Relaxed structures from a DFT study of the gas-phase reaction HfCl4 + cyclo[OSiH2OSiH2OSiH2] → Hf(OSiH2OSiH2OSiH2Cl)Cl3; second reactant: a molecular model of a siloxane ring of three Si, surface modeled: silica

They can include metastable forms and fragments. Learned potentials proposed many of the starting structures.

A free molecule (4 Cl, 6 H, 1 Hf, 3 O and 3 Si atoms, singlet), relaxed in ωB97X-D3(BJ):
17
pbc="F F F"
Hf -1.446 0.62 1.146
Cl -2.929 -0.692 -0.173
Cl -3.053 1.867 2.297
Cl -0.236 -0.225 2.988
O -0.539 2.029 0.203
Si 0.455 2.499 -1.003
H 1.41 3.512 -0.506
H -0.32 2.985 -2.162
O 1.282 1.149 -1.461
Si 1.555 -0.263 -0.715
H 1.936 -1.274 -1.717
H 2.527 -0.112 0.383
O 0.098 -0.786 -0.022
Si -0.279 -2.416 0.117
H -0.767 -2.917 -1.176
H -1.183 -2.614 1.253
Cl 1.487 -3.36 0.547

The reactants' complex (4 Cl, 6 H, 1 Hf, 3 O and 3 Si atoms, singlet), relaxed in ωB97X-D3(BJ):
17
pbc="F F F"
Hf 0.219 2.085 -1.634
Cl 0.698 3.374 0.276
Cl -1.924 1.184 -1.977
Cl 2.056 0.998 -2.612
Cl 0.052 3.848 -3.148
O 0.299 -2.321 0.319
Si 0.893 -1.174 -0.676
H 0.335 -1.355 -2.024
H 2.36 -1.194 -0.592
O 0.338 0.325 -0.099
Si -0.389 0.637 1.405
H -1.477 1.597 1.182
H 0.663 1.089 2.33
O -1.027 -0.763 1.943
Si -0.795 -2.335 1.54
H -2.069 -2.922 1.078
H -0.233 -3.073 2.689
